Relaxed crystal structures

Rb2PdI6 (Fm-3m), relaxed in PBE:
{"group": "Fm-3m", "cell": {"a": 11.479}, "sites": [["Rb", "8c", 0.25, 0.25, 0.25], ["Pd", "4a", 0, 0, 0], ["I", "24e", 0.237, 0, 0]]}

Rb2SnI6 (Fm-3m), relaxed in PBE:
{"group": "Fm-3m", "cell": {"a": 11.876}, "sites": [["Rb", "8c", 0.25, 0.25, 0.25], ["Sn", "4a", 0, 0, 0], ["I", "24e", 0.2445, 0, 0]]}

In2TiBr6 (Fm-3m), relaxed in PBE:
{"group": "Fm-3m", "cell": {"a": 10.488}, "sites": [["In", "8c", 0.25, 0.25, 0.25], ["Ti", "4a", 0, 0, 0], ["Br", "24e", 0.2403, 0, 0]]}

K2NiCl6 (Fm-3m), relaxed in PBE:
{"group": "Fm-3m", "cell": {"a": 9.806}, "sites": [["K", "8c", 0.25, 0.25, 0.25], ["Ni", "4a", 0, 0, 0], ["Cl", "24e", 0.2291, 0, 0]]}

KNiCl3 (P63/mmc), relaxed in PBE:
{"group": "P6_3/mmc", "cell": {"a": 6.944, "c": 5.909}, "sites": [["K", "2d", "1/3", "2/3", 0.75], ["Ni", "2a", 0, 0, 0], ["Cl", "6h", 0.158, 0.316, 0.25]]}

Na2NiCl6 (Fm-3m), relaxed in PBE:
{"group": "Fm-3m", "cell": {"a": 9.462}, "sites": [["Na", "8c", 0.25, 0.25, 0.25], ["Ni", "4a", 0, 0, 0], ["Cl", "24e", 0.2361, 0, 0]]}
